Relaxed crystal structures

Ag5VS4Br2 (Amm2), relaxed in r2SCAN:
{"group": "Amm2", "cell": {"a": 7.498, "b": 11.415, "c": 6.351}, "sites": [["Ag", "2a", 0, 0, 0], ["Ag", "8f", 0.2987, 0.1791, 0.4672], ["V", "2b", 0.5, 0, 0.0375], ["S", "4c", 0.2652, 0, 0.2392], ["S", "4e", 0.5, 0.1534, 0.8334], ["Br", "4d", 0, 0.1757, 0.7107]]}

Ag3VO4 (I-42m), relaxed in r2SCAN:
{"group": "I-42m", "cell": {"a": 4.973, "c": 9.811}, "sites": [["V", "2a", 0, 0, 0], ["Ag", "2b", 0, 0, 0.5], ["Ag", "4d", 0, 0.5, 0.25], ["O", "8i", 0.2003, 0.2003, 0.1011]]}

AgF (P63/mmc), relaxed in r2SCAN:
{"group": "P6_3/mmc", "cell": {"a": 3.154, "c": 6.578}, "sites": [["F", "2a", 0, 0, 0], ["Ag", "2c", "1/3", "2/3", 0.25]]}

NaAg3F4 (Pm-3m), relaxed in r2SCAN:
{"group": "Pm-3m", "cell": {"a": 4.879}, "sites": [["Na", "1a", 0, 0, 0], ["Ag", "3c", 0, 0.5, 0.5], ["F", "1b", 0.5, 0.5, 0.5], ["F", "3d", 0.5, 0, 0]]}

Ag2CO3 (P21/m), relaxed in r2SCAN:
{"group": "P2_1/m", "cell": {"a": 4.906, "b": 9.642, "c": 3.18, "beta": 93.67}, "sites": [["Ag", "4f", 0.2007, 0.0715, 0.2363], ["C", "2e", 0.2853, 0.75, 0.2023], ["O", "2e", 0.0399, 0.75, 0.0252], ["O", "4f", 0.4068, 0.8652, 0.29]]}

KAg3F4 (Pm-3m), relaxed in r2SCAN:
{"group": "Pm-3m", "cell": {"a": 5.001}, "sites": [["K", "1a", 0, 0, 0], ["Ag", "3c", 0, 0.5, 0.5], ["F", "1b", 0.5, 0.5, 0.5], ["F", "3d", 0.5, 0, 0]]}

NaAg4F5 (R-3m), relaxed in r2SCAN:
{"group": "R-3m", "cell": {"a": 3.197, "c": 46.848}, "sites": [["Na", "3b", 0, 0, 0.5], ["Ag", "6c", 0, 0, 0.2297], ["Ag", "6c", 0, 0, 0.3679], ["F", "3a", 0, 0, 0], ["F", "6c", 0, 0, 0.0692], ["F", "6c", 0, 0, 0.1389]]}

NaAg2F3 (R-3m), relaxed in r2SCAN:
{"group": "R-3m", "cell": {"a": 3.21, "c": 54.673}, "sites": [["Na", "6c", 0, 0, 0.1912], ["Ag", "6c", 0, 0, 0.3038], ["Ag", "6c", 0, 0, 0.4218], ["F", "3a", 0, 0, 0], ["F", "3b", 0, 0, 0.5], ["F", "6c", 0, 0, 0.059], ["F", "6c", 0, 0, 0.1185]]}
